Relaxed structures from a DFT study of the reaction Si2H6(g) → Si2H5* + H* (dissociative adsorption) at two neighbouring rebonded atoms at a step's foot (bare Ge and bare Ge) on otherwise H-covered Si(001)-2×1 with rebonded SB steps

They can include metastable forms and reference structures, such as a clean host or a free molecule. Learned potentials proposed many of the starting structures, and made any amorphous part.

A slab (Ge2H90Si202), relaxed in r2SCAN+rVV10 with the first 128 atoms held:
294
Lattice="15.3748 0 0 0 30.7495 0 0 0 27.5" pbc="T T F"
H 1.922 0.789 6
H 5.766 0.789 6
H 9.609 0.789 6
H 13.453 0.789 6
H 1.922 3.055 6
H 5.766 3.055 6
H 9.609 3.055 6
H 13.453 3.055 6
H 1.922 4.633 6
H 5.766 4.633 6
H 9.609 4.633 6
H 13.453 4.633 6
H 1.922 6.899 6
H 5.766 6.899 6
H 9.609 6.899 6
H 13.453 6.899 6
H 1.922 8.476 6
H 5.766 8.476 6
H 9.609 8.476 6
H 13.453 8.476 6
H 1.922 10.742 6
H 5.766 10.742 6
H 9.609 10.742 6
H 13.453 10.742 6
H 1.922 12.32 6
H 5.766 12.32 6
H 9.609 12.32 6
H 13.453 12.32 6
H 1.922 14.586 6
H 5.766 14.586 6
H 9.609 14.586 6
H 13.453 14.586 6
H 1.922 16.164 6
H 5.766 16.164 6
H 9.609 16.164 6
H 13.453 16.164 6
H 1.922 18.43 6
H 5.766 18.43 6
H 9.609 18.43 6
H 13.453 18.43 6
H 1.922 20.007 6
H 5.766 20.007 6
H 9.609 20.007 6
H 13.453 20.007 6
H 1.922 22.273 6
H 5.766 22.273 6
H 9.609 22.273 6
H 13.453 22.273 6
H 1.922 23.851 6
H 5.766 23.851 6
H 9.609 23.851 6
H 13.453 23.851 6
H 1.922 26.117 6
H 5.766 26.117 6
H 9.609 26.117 6
H 13.453 26.117 6
H 1.922 27.695 6
H 5.766 27.695 6
H 9.609 27.695 6
H 13.453 27.695 6
H 1.922 29.961 6
H 5.766 29.961 6
H 9.609 29.961 6
H 13.453 29.961 6
Si 1.922 1.922 6.968
Si 5.766 1.922 6.968
Si 9.609 1.922 6.968
Si 13.453 1.922 6.968
Si 1.922 5.766 6.968
Si 5.766 5.766 6.968
Si 9.609 5.766 6.968
Si 13.453 5.766 6.968
Si 1.922 9.609 6.968
Si 5.766 9.609 6.968
Si 9.609 9.609 6.968
Si 13.453 9.609 6.968
Si 1.922 13.453 6.968
Si 5.766 13.453 6.968
Si 9.609 13.453 6.968
Si 13.453 13.453 6.968
Si 1.922 17.297 6.968
Si 5.766 17.297 6.968
Si 9.609 17.297 6.968
Si 13.453 17.297 6.968
Si 1.922 21.14 6.968
Si 5.766 21.14 6.968
Si 9.609 21.14 6.968
Si 13.453 21.14 6.968
Si 1.922 24.984 6.968
Si 5.766 24.984 6.968
Si 9.609 24.984 6.968
Si 13.453 24.984 6.968
Si 1.922 28.828 6.968
Si 5.766 28.828 6.968
Si 9.609 28.828 6.968
Si 13.453 28.828 6.968
Si 0 1.922 8.327
Si 3.844 1.922 8.327
Si 7.687 1.922 8.327
Si 11.531 1.922 8.327
Si 0 5.766 8.327
Si 3.844 5.766 8.327
Si 7.687 5.766 8.327
Si 11.531 5.766 8.327
Si 0 9.609 8.327
Si 3.844 9.609 8.327
Si 7.687 9.609 8.327
Si 11.531 9.609 8.327
Si 0 13.453 8.327
Si 3.844 13.453 8.327
Si 7.687 13.453 8.327
Si 11.531 13.453 8.327
Si 0 17.297 8.327
Si 3.844 17.297 8.327
Si 7.687 17.297 8.327
Si 11.531 17.297 8.327
Si 0 21.14 8.327
Si 3.844 21.14 8.327
Si 7.687 21.14 8.327
Si 11.531 21.14 8.327
Si 0 24.984 8.327
Si 3.844 24.984 8.327
Si 7.687 24.984 8.327
Si 11.531 24.984 8.327
Si 0 28.828 8.327
Si 3.844 28.828 8.327
Si 7.687 28.828 8.327
Si 11.531 28.828 8.327
Si 0 3.843 9.629
Si 3.843 3.843 9.629
Si 7.687 3.843 9.629
Si 11.531 3.843 9.629
Si 3.865 11.528 9.615
Si 7.674 11.524 9.626
Si 11.545 11.524 9.626
Si 15.353 11.528 9.615
Si 3.863 26.911 9.615
Si 7.668 26.911 9.615
Si 11.551 26.911 9.615
Si 15.355 26.911 9.615
Si 3.867 15.382 9.668
Si 7.661 15.381 9.67
Si 11.557 15.381 9.669
Si 15.351 15.381 9.668
Si 3.876 19.219 9.71
Si 7.654 19.219 9.71
Si 11.565 19.219 9.71
Si 15.343 19.219 9.71
Si 3.868 23.057 9.668
Si 7.662 23.057 9.668
Si 11.556 23.057 9.668
Si 15.35 23.057 9.668
Si 0.002 7.714 9.789
Si 3.841 7.714 9.789
Si 7.682 7.715 9.791
Si 11.536 7.715 9.791
Si 3.846 30.719 9.794
Si 7.685 30.719 9.794
Si 11.533 30.719 9.794
Si 15.373 30.719 9.794
Si 1.922 3.842 10.944
Si 5.765 3.84 10.944
Si 9.609 3.837 10.943
Si 13.453 3.84 10.944
Si 1.922 11.498 10.865
Si 9.609 11.495 10.905
Si 1.922 26.94 10.869
Si 9.609 26.941 10.868
Si 5.77 11.58 10.964
Si 13.448 11.58 10.964
Si 1.922 15.381 10.953
Si 9.609 15.388 10.954
Si 1.922 19.219 11.006
Si 9.609 19.225 11.003
Si 1.922 23.057 10.953
Si 9.609 23.06 10.951
Si 5.765 26.858 10.957
Si 13.453 26.858 10.957
Si 5.763 15.432 11.073
Si 13.455 15.432 11.073
Si 5.765 23.011 11.072
Si 13.453 23.011 11.072
Si 9.609 7.74 11.224
Si 1.922 7.755 11.232
Si 5.758 7.767 11.236
Si 13.461 7.767 11.236
Si 5.765 19.222 11.173
Si 13.454 19.222 11.173
Si 1.922 30.679 11.234
Si 5.765 30.659 11.244
Si 9.609 30.679 11.234
Si 13.453 30.659 11.244
Si 1.922 13.393 12.159
Si 9.609 13.409 12.178
Si 1.922 25.044 12.161
Si 9.609 25.046 12.16
Si 5.759 13.476 12.342
Si 13.459 13.476 12.342
Si 1.922 17.27 12.304
Si 9.609 17.279 12.303
Si 1.922 21.169 12.304
Si 9.609 21.174 12.302
Si 5.765 24.968 12.338
Si 13.453 24.968 12.338
Si 1.922 2.008 12.428
Si 5.765 2.001 12.426
Si 9.609 2.007 12.429
Si 13.453 2.001 12.426
Si 1.922 5.676 12.428
Si 5.764 5.68 12.425
Si 9.609 5.669 12.426
Si 13.455 5.68 12.425
Si 1.922 9.847 12.517
Si 9.609 9.8 12.532
Si 5.729 9.857 12.543
Si 13.489 9.857 12.543
Si 1.922 28.588 12.525
Si 9.609 28.589 12.524
Si 5.764 17.278 12.555
Si 13.455 17.278 12.555
Si 5.765 21.168 12.555
Si 13.454 21.168 12.555
Si 5.765 28.558 12.559
Si 13.453 28.558 12.559
Si -0.001 2.636 13.642
Si 3.845 2.636 13.642
Si 7.685 2.637 13.641
Si 11.533 2.636 13.641
Si -0.001 5.047 13.642
Si 3.845 5.047 13.642
Si 7.685 5.048 13.64
Si 11.533 5.048 13.64
Si 0.066 13.13 13.569
Si 3.777 13.13 13.569
Si 7.745 13.199 13.575
Si 11.473 13.199 13.575
Si 0.062 25.304 13.567
Si 3.781 25.304 13.567
Si 7.75 25.308 13.566
Si 11.469 25.308 13.566
Si 0.036 10.629 13.73
Si 3.808 10.629 13.73
Si 0.024 27.803 13.736
Si 3.82 27.803 13.736
Si 7.711 27.805 13.735
Si 11.507 27.805 13.735
Ge 7.691 10.626 13.766
Ge 11.527 10.626 13.765
Si 0.116 17.182 13.805
Si 3.728 17.182 13.805
Si 7.802 17.208 13.802
Si 11.416 17.208 13.802
Si 0.116 21.258 13.804
Si 3.728 21.258 13.804
Si 7.803 21.269 13.801
Si 11.416 21.269 13.801
Si 0.712 15.067 14.901
Si 3.132 15.067 14.901
Si 8.399 15.114 14.914
Si 10.819 15.114 14.914
Si 0.712 23.371 14.901
Si 3.132 23.371 14.901
Si 8.399 23.379 14.901
Si 10.819 23.379 14.9
H 0 2.11 15.039
H 3.844 2.11 15.039
H 7.686 2.111 15.039
H 11.533 2.111 15.039
H -0.001 5.574 15.039
H 3.845 5.574 15.039
H 7.687 5.575 15.037
H 11.531 5.575 15.037
Si 0.715 19.22 14.981
Si 3.129 19.22 14.981
Si 8.402 19.239 14.981
Si 10.816 19.24 14.981
H 0.048 10.134 15.138
H 3.796 10.135 15.138
H 0.039 28.294 15.146
H 3.804 28.294 15.146
H 7.727 28.296 15.145
H 11.491 28.296 15.145
H 0.227 15.067 16.314
H 3.616 15.067 16.314
H 7.907 15.112 16.324
H 11.311 15.112 16.324
H 0.227 23.37 16.314
H 3.616 23.37 16.314
H 7.913 23.376 16.313
H 11.305 23.376 16.313
H 0.221 19.22 16.391
H 3.623 19.22 16.391
H 7.906 19.234 16.39
H 11.312 19.234 16.39

A slab (Ge2H96Si204), relaxed in r2SCAN+rVV10 with the first 128 atoms held:
302
Lattice="15.3748 0 0 0 30.7495 0 0 0 27.5" pbc="T T F"
H 1.922 0.789 6
H 5.766 0.789 6
H 9.609 0.789 6
H 13.453 0.789 6
H 1.922 3.055 6
H 5.766 3.055 6
H 9.609 3.055 6
H 13.453 3.055 6
H 1.922 4.633 6
H 5.766 4.633 6
H 9.609 4.633 6
H 13.453 4.633 6
H 1.922 6.899 6
H 5.766 6.899 6
H 9.609 6.899 6
H 13.453 6.899 6
H 1.922 8.476 6
H 5.766 8.476 6
H 9.609 8.476 6
H 13.453 8.476 6
H 1.922 10.742 6
H 5.766 10.742 6
H 9.609 10.742 6
H 13.453 10.742 6
H 1.922 12.32 6
H 5.766 12.32 6
H 9.609 12.32 6
H 13.453 12.32 6
H 1.922 14.586 6
H 5.766 14.586 6
H 9.609 14.586 6
H 13.453 14.586 6
H 1.922 16.164 6
H 5.766 16.164 6
H 9.609 16.164 6
H 13.453 16.164 6
H 1.922 18.43 6
H 5.766 18.43 6
H 9.609 18.43 6
H 13.453 18.43 6
H 1.922 20.007 6
H 5.766 20.007 6
H 9.609 20.007 6
H 13.453 20.007 6
H 1.922 22.273 6
H 5.766 22.273 6
H 9.609 22.273 6
H 13.453 22.273 6
H 1.922 23.851 6
H 5.766 23.851 6
H 9.609 23.851 6
H 13.453 23.851 6
H 1.922 26.117 6
H 5.766 26.117 6
H 9.609 26.117 6
H 13.453 26.117 6
H 1.922 27.695 6
H 5.766 27.695 6
H 9.609 27.695 6
H 13.453 27.695 6
H 1.922 29.961 6
H 5.766 29.961 6
H 9.609 29.961 6
H 13.453 29.961 6
Si 1.922 1.922 6.968
Si 5.766 1.922 6.968
Si 9.609 1.922 6.968
Si 13.453 1.922 6.968
Si 1.922 5.766 6.968
Si 5.766 5.766 6.968
Si 9.609 5.766 6.968
Si 13.453 5.766 6.968
Si 1.922 9.609 6.968
Si 5.766 9.609 6.968
Si 9.609 9.609 6.968
Si 13.453 9.609 6.968
Si 1.922 13.453 6.968
Si 5.766 13.453 6.968
Si 9.609 13.453 6.968
Si 13.453 13.453 6.968
Si 1.922 17.297 6.968
Si 5.766 17.297 6.968
Si 9.609 17.297 6.968
Si 13.453 17.297 6.968
Si 1.922 21.14 6.968
Si 5.766 21.14 6.968
Si 9.609 21.14 6.968
Si 13.453 21.14 6.968
Si 1.922 24.984 6.968
Si 5.766 24.984 6.968
Si 9.609 24.984 6.968
Si 13.453 24.984 6.968
Si 1.922 28.828 6.968
Si 5.766 28.828 6.968
Si 9.609 28.828 6.968
Si 13.453 28.828 6.968
Si 0 1.922 8.327
Si 3.844 1.922 8.327
Si 7.687 1.922 8.327
Si 11.531 1.922 8.327
Si 0 5.766 8.327
Si 3.844 5.766 8.327
Si 7.687 5.766 8.327
Si 11.531 5.766 8.327
Si 0 9.609 8.327
Si 3.844 9.609 8.327
Si 7.687 9.609 8.327
Si 11.531 9.609 8.327
Si 0 13.453 8.327
Si 3.844 13.453 8.327
Si 7.687 13.453 8.327
Si 11.531 13.453 8.327
Si 0 17.297 8.327
Si 3.844 17.297 8.327
Si 7.687 17.297 8.327
Si 11.531 17.297 8.327
Si 0 21.14 8.327
Si 3.844 21.14 8.327
Si 7.687 21.14 8.327
Si 11.531 21.14 8.327
Si 0 24.984 8.327
Si 3.844 24.984 8.327
Si 7.687 24.984 8.327
Si 11.531 24.984 8.327
Si 0 28.828 8.327
Si 3.844 28.828 8.327
Si 7.687 28.828 8.327
Si 11.531 28.828 8.327
Si 0 3.843 9.628
Si 3.842 3.843 9.63
Si 7.69 3.844 9.63
Si 11.532 3.843 9.629
Si 3.857 11.525 9.619
Si 7.683 11.527 9.621
Si 11.559 11.527 9.62
Si 15.337 11.527 9.623
Si 3.863 26.911 9.615
Si 7.668 26.911 9.615
Si 11.551 26.911 9.615
Si 15.355 26.911 9.615
Si 3.863 15.382 9.668
Si 7.666 15.381 9.669
Si 11.56 15.382 9.669
Si 15.345 15.38 9.669
Si 3.876 19.219 9.711
Si 7.655 19.219 9.71
Si 11.565 19.219 9.709
Si 15.342 19.219 9.709
Si 3.868 23.057 9.668
Si 7.662 23.057 9.668
Si 11.556 23.057 9.668
Si 15.35 23.057 9.668
Si 3.833 7.713 9.787
Si 7.692 7.715 9.79
Si 11.545 7.712 9.791
Si 15.365 7.717 9.796
Si -0.001 30.718 9.793
Si 3.846 30.719 9.794
Si 7.685 30.718 9.794
Si 11.533 30.719 9.793
Si 1.921 3.842 10.944
Si 5.766 3.837 10.941
Si 9.612 3.842 10.946
Si 13.454 3.843 10.944
Si 1.911 11.496 10.867
Si 9.621 11.504 10.889
Si 1.922 26.939 10.869
Si 9.609 26.941 10.868
Si 5.775 11.585 10.959
Si 13.442 11.563 10.989
Si 1.917 15.38 10.953
Si 9.613 15.386 10.952
Si 1.921 19.218 11.006
Si 9.61 19.224 11.003
Si 1.922 23.056 10.953
Si 9.609 23.06 10.951
Si 5.765 26.857 10.957
Si 13.453 26.857 10.957
Si 5.763 15.438 11.066
Si 13.452 15.417 11.08
Si 5.765 23.011 11.072
Si 13.453 23.01 11.072
Si 5.758 7.749 11.221
Si 9.617 7.749 11.221
Si 1.916 7.757 11.233
Si 5.765 19.222 11.173
Si 13.454 19.219 11.172
Si 1.922 30.678 11.233
Si 5.765 30.657 11.245
Si 9.609 30.677 11.232
Si 13.455 30.656 11.242
Si 13.455 7.798 11.259
Si 1.907 13.392 12.161
Si 9.652 13.411 12.178
Si 1.922 25.043 12.161
Si 9.609 25.046 12.16
Si 5.75 13.484 12.337
Si 1.919 17.268 12.304
Si 9.615 17.278 12.301
Si 1.921 21.168 12.304
Si 9.61 21.174 12.302
Si 5.765 24.968 12.338
Si 13.453 24.967 12.337
Si 1.921 2.008 12.428
Si 5.766 2 12.427
Si 9.61 2.005 12.426
Si 13.457 1.999 12.421
Si 1.92 5.677 12.428
Si 5.763 5.673 12.426
Si 9.617 5.677 12.431
Si 13.456 5.689 12.419
Si 13.426 13.465 12.356
Si 1.9 9.847 12.522
Si 5.691 9.835 12.535
Si 9.791 9.816 12.51
Si 1.922 28.587 12.525
Si 9.609 28.589 12.524
Si 13.388 9.878 12.601
Si 5.763 17.277 12.558
Si 13.452 17.273 12.551
Si 5.765 21.168 12.556
Si 13.453 21.166 12.554
Si 5.765 28.558 12.559
Si 13.454 28.558 12.558
Ge 7.763 10.699 13.46
Si 7.757 13.25 13.543
Si 3.845 2.634 13.642
Si 7.688 2.636 13.64
Si 11.537 2.626 13.635
Si 15.373 2.637 13.641
Si 3.842 5.045 13.641
Si 7.689 5.047 13.636
Si 11.544 5.033 13.637
Si 15.37 5.048 13.64
Si 0.048 13.122 13.566
Si 3.769 13.141 13.567
Si 11.468 13.115 13.628
Si 0.062 25.303 13.567
Si 3.781 25.304 13.567
Si 7.75 25.307 13.566
Si 11.469 25.308 13.566
Si 3.789 10.644 13.735
Si 15.371 10.615 13.729
Si 0.024 27.802 13.736
Si 3.82 27.802 13.736
Si 7.711 27.804 13.735
Si 11.508 27.805 13.735
Si 0.112 17.179 13.803
Si 3.725 17.182 13.804
Si 7.806 17.208 13.799
Si 11.419 17.202 13.805
Si 0.115 21.256 13.803
Si 3.727 21.257 13.804
Si 7.803 21.268 13.801
Si 11.416 21.268 13.801
Ge 11.517 10.503 14.151
H 9.94 7.629 14.827
Si 0.701 15.06 14.896
Si 3.122 15.071 14.903
Si 8.43 15.126 14.924
Si 10.848 15.092 14.895
Si 0.711 23.37 14.9
Si 3.132 23.37 14.901
Si 8.399 23.378 14.901
Si 10.82 23.378 14.9
H -0.001 2.109 15.038
H 3.845 2.109 15.04
H 7.688 2.115 15.04
H 11.536 2.102 15.034
H 11.554 5.532 15.045
H 3.848 5.573 15.039
H 7.678 5.574 15.035
H 15.372 5.573 15.038
Si 0.712 19.217 14.979
Si 3.127 19.22 14.981
Si 8.406 19.239 14.981
Si 10.821 19.236 14.979
H 0.051 10.139 15.144
H 3.809 10.14 15.14
H 0.04 28.294 15.145
H 3.804 28.294 15.146
H 7.727 28.296 15.145
H 11.491 28.296 15.144
H 7.849 10.064 15.24
Si 9.951 7.961 16.272
H 0.222 15.068 16.312
H 3.612 15.066 16.314
H 7.914 15.098 16.326
H 11.312 15.121 16.317
H 0.226 23.37 16.313
H 3.617 23.37 16.314
H 7.913 23.376 16.313
H 11.306 23.376 16.313
H 0.219 19.219 16.389
H 3.621 19.219 16.39
H 7.907 19.232 16.389
H 11.313 19.235 16.389
Si 8.626 9.867 16.571
H 11.326 8.208 16.762
H 9.318 11.15 16.824
H 9.339 6.833 17.023
H 7.499 9.705 17.525

A slab (Ge2H96Si204), relaxed in r2SCAN+rVV10 with the first 128 atoms held:
302
Lattice="15.3748 0 0 0 30.7495 0 0 0 27.5" pbc="T T F"
H 1.922 0.789 6
H 5.766 0.789 6
H 9.609 0.789 6
H 13.453 0.789 6
H 1.922 3.055 6
H 5.766 3.055 6
H 9.609 3.055 6
H 13.453 3.055 6
H 1.922 4.633 6
H 5.766 4.633 6
H 9.609 4.633 6
H 13.453 4.633 6
H 1.922 6.899 6
H 5.766 6.899 6
H 9.609 6.899 6
H 13.453 6.899 6
H 1.922 8.476 6
H 5.766 8.476 6
H 9.609 8.476 6
H 13.453 8.476 6
H 1.922 10.742 6
H 5.766 10.742 6
H 9.609 10.742 6
H 13.453 10.742 6
H 1.922 12.32 6
H 5.766 12.32 6
H 9.609 12.32 6
H 13.453 12.32 6
H 1.922 14.586 6
H 5.766 14.586 6
H 9.609 14.586 6
H 13.453 14.586 6
H 1.922 16.164 6
H 5.766 16.164 6
H 9.609 16.164 6
H 13.453 16.164 6
H 1.922 18.43 6
H 5.766 18.43 6
H 9.609 18.43 6
H 13.453 18.43 6
H 1.922 20.007 6
H 5.766 20.007 6
H 9.609 20.007 6
H 13.453 20.007 6
H 1.922 22.273 6
H 5.766 22.273 6
H 9.609 22.273 6
H 13.453 22.273 6
H 1.922 23.851 6
H 5.766 23.851 6
H 9.609 23.851 6
H 13.453 23.851 6
H 1.922 26.117 6
H 5.766 26.117 6
H 9.609 26.117 6
H 13.453 26.117 6
H 1.922 27.695 6
H 5.766 27.695 6
H 9.609 27.695 6
H 13.453 27.695 6
H 1.922 29.961 6
H 5.766 29.961 6
H 9.609 29.961 6
H 13.453 29.961 6
Si 1.922 1.922 6.968
Si 5.766 1.922 6.968
Si 9.609 1.922 6.968
Si 13.453 1.922 6.968
Si 1.922 5.766 6.968
Si 5.766 5.766 6.968
Si 9.609 5.766 6.968
Si 13.453 5.766 6.968
Si 1.922 9.609 6.968
Si 5.766 9.609 6.968
Si 9.609 9.609 6.968
Si 13.453 9.609 6.968
Si 1.922 13.453 6.968
Si 5.766 13.453 6.968
Si 9.609 13.453 6.968
Si 13.453 13.453 6.968
Si 1.922 17.297 6.968
Si 5.766 17.297 6.968
Si 9.609 17.297 6.968
Si 13.453 17.297 6.968
Si 1.922 21.14 6.968
Si 5.766 21.14 6.968
Si 9.609 21.14 6.968
Si 13.453 21.14 6.968
Si 1.922 24.984 6.968
Si 5.766 24.984 6.968
Si 9.609 24.984 6.968
Si 13.453 24.984 6.968
Si 1.922 28.828 6.968
Si 5.766 28.828 6.968
Si 9.609 28.828 6.968
Si 13.453 28.828 6.968
Si 0 1.922 8.327
Si 3.844 1.922 8.327
Si 7.687 1.922 8.327
Si 11.531 1.922 8.327
Si 0 5.766 8.327
Si 3.844 5.766 8.327
Si 7.687 5.766 8.327
Si 11.531 5.766 8.327
Si 0 9.609 8.327
Si 3.844 9.609 8.327
Si 7.687 9.609 8.327
Si 11.531 9.609 8.327
Si 0 13.453 8.327
Si 3.844 13.453 8.327
Si 7.687 13.453 8.327
Si 11.531 13.453 8.327
Si 0 17.297 8.327
Si 3.844 17.297 8.327
Si 7.687 17.297 8.327
Si 11.531 17.297 8.327
Si 0 21.14 8.327
Si 3.844 21.14 8.327
Si 7.687 21.14 8.327
Si 11.531 21.14 8.327
Si 0 24.984 8.327
Si 3.844 24.984 8.327
Si 7.687 24.984 8.327
Si 11.531 24.984 8.327
Si 0 28.828 8.327
Si 3.844 28.828 8.327
Si 7.687 28.828 8.327
Si 11.531 28.828 8.327
Si 0.002 3.843 9.63
Si 3.845 3.844 9.629
Si 7.686 3.843 9.629
Si 11.53 3.843 9.63
Si 3.88 11.527 9.621
Si 7.658 11.526 9.622
Si 11.533 11.527 9.621
Si 15.363 11.525 9.617
Si 3.863 26.911 9.615
Si 7.668 26.911 9.615
Si 11.551 26.911 9.615
Si 15.355 26.911 9.616
Si 3.873 15.381 9.668
Si 7.659 15.382 9.67
Si 11.552 15.38 9.669
Si 15.355 15.382 9.668
Si 3.876 19.219 9.709
Si 7.653 19.219 9.709
Si 11.564 19.219 9.71
Si 15.342 19.219 9.711
Si 3.868 23.057 9.668
Si 7.662 23.057 9.668
Si 11.556 23.057 9.668
Si 15.35 23.057 9.669
Si 0.011 7.713 9.785
Si 3.853 7.717 9.794
Si 7.672 7.713 9.79
Si 11.527 7.716 9.788
Si 3.846 30.719 9.794
Si 7.685 30.719 9.794
Si 11.533 30.719 9.795
Si 15.373 30.719 9.795
Si 1.924 3.843 10.944
Si 5.766 3.845 10.945
Si 9.608 3.841 10.944
Si 13.453 3.837 10.942
Si 1.932 11.496 10.867
Si 9.597 11.501 10.893
Si 1.922 26.94 10.869
Si 9.609 26.942 10.868
Si 5.774 11.564 10.987
Si 13.445 11.587 10.955
Si 1.926 15.38 10.953
Si 9.606 15.384 10.955
Si 1.922 19.218 11.006
Si 9.608 19.223 11.004
Si 1.922 23.056 10.953
Si 9.609 23.059 10.951
Si 5.765 26.858 10.957
Si 13.453 26.858 10.957
Si 5.765 15.418 11.079
Si 13.455 15.438 11.066
Si 5.765 23.011 11.072
Si 13.453 23.011 11.072
Si 9.602 7.749 11.218
Si 13.462 7.746 11.218
Si 1.927 7.756 11.232
Si 5.764 19.22 11.172
Si 13.453 19.221 11.174
Si 1.923 30.679 11.234
Si 5.765 30.66 11.245
Si 9.609 30.68 11.234
Si 13.453 30.658 11.245
Si 5.761 7.797 11.256
Si 1.935 13.392 12.161
Si 9.566 13.407 12.181
Si 1.922 25.043 12.161
Si 9.609 25.046 12.16
Si 13.468 13.483 12.337
Si 1.924 17.269 12.304
Si 9.603 17.277 12.303
Si 1.922 21.168 12.304
Si 9.608 21.173 12.302
Si 5.765 24.968 12.337
Si 13.453 24.968 12.338
Si 1.924 2.009 12.428
Si 5.766 2.004 12.426
Si 9.608 2.01 12.43
Si 13.453 2.001 12.428
Si 1.925 5.677 12.427
Si 5.765 5.692 12.419
Si 9.604 5.678 12.423
Si 13.457 5.674 12.427
Si 5.788 13.466 12.354
Si 1.94 9.846 12.522
Si 9.42 9.81 12.517
Si 13.531 9.832 12.525
Si 1.922 28.588 12.525
Si 9.609 28.59 12.524
Si 5.823 9.877 12.596
Si 5.765 17.274 12.551
Si 13.454 17.277 12.559
Si 5.765 21.167 12.554
Si 13.453 21.168 12.556
Si 5.765 28.559 12.558
Si 13.453 28.558 12.559
Ge 11.459 10.689 13.448
Si 11.462 13.246 13.545
Si 0 2.635 13.641
Si 3.846 2.639 13.641
Si 7.685 2.641 13.642
Si 11.532 2.64 13.641
Si 0.004 5.045 13.641
Si 3.85 5.05 13.64
Si 7.681 5.053 13.638
Si 11.529 5.052 13.635
Si 0.074 13.141 13.567
Si 3.794 13.122 13.566
Si 7.744 13.117 13.625
Si 0.063 25.304 13.567
Si 3.781 25.304 13.567
Si 7.749 25.309 13.566
Si 11.469 25.308 13.566
Si 0.052 10.645 13.733
Si 3.843 10.615 13.727
Si 0.024 27.802 13.736
Si 3.82 27.802 13.736
Si 7.711 27.805 13.735
Si 11.507 27.805 13.735
Si 0.118 17.183 13.804
Si 3.731 17.179 13.803
Si 7.798 17.204 13.805
Si 11.411 17.207 13.803
Si 0.116 21.257 13.804
Si 3.729 21.257 13.803
Si 7.802 21.269 13.801
Si 11.415 21.268 13.801
Ge 7.685 10.504 14.151
Si 0.722 15.072 14.903
Si 3.142 15.06 14.896
Si 8.364 15.094 14.892
Si 10.783 15.123 14.926
Si 0.712 23.37 14.901
Si 3.133 23.37 14.9
Si 8.398 23.379 14.9
Si 10.818 23.378 14.901
H 0.001 2.11 15.04
H 3.844 2.113 15.039
H 7.686 2.115 15.04
H 11.532 2.12 15.041
H 0 5.572 15.039
H 3.845 5.576 15.037
H 7.687 5.58 15.036
H 11.532 5.582 15.033
Si 0.717 19.22 14.981
Si 3.131 19.218 14.979
Si 8.397 19.238 14.979
Si 10.811 19.239 14.983
H 0.029 10.139 15.138
H 3.789 10.137 15.142
H 0.04 28.294 15.146
H 3.804 28.294 15.146
H 7.727 28.297 15.145
H 11.491 28.296 15.145
H 11.475 10.078 15.253
H 9.88 8.394 15.931
H 9.419 12.456 16.278
H 0.233 15.066 16.315
H 3.62 15.068 16.312
H 7.897 15.116 16.313
H 11.294 15.087 16.33
H 0.228 23.37 16.314
H 3.617 23.37 16.314
H 7.912 23.376 16.313
H 11.304 23.375 16.313
H 0.223 19.219 16.391
H 3.623 19.219 16.39
H 7.904 19.235 16.389
H 11.309 19.233 16.391
Si 10.647 9.548 16.45
Si 9.43 11.365 17.285
H 11.727 9.077 17.355
H 8.055 10.946 17.635
H 10.137 11.853 18.499
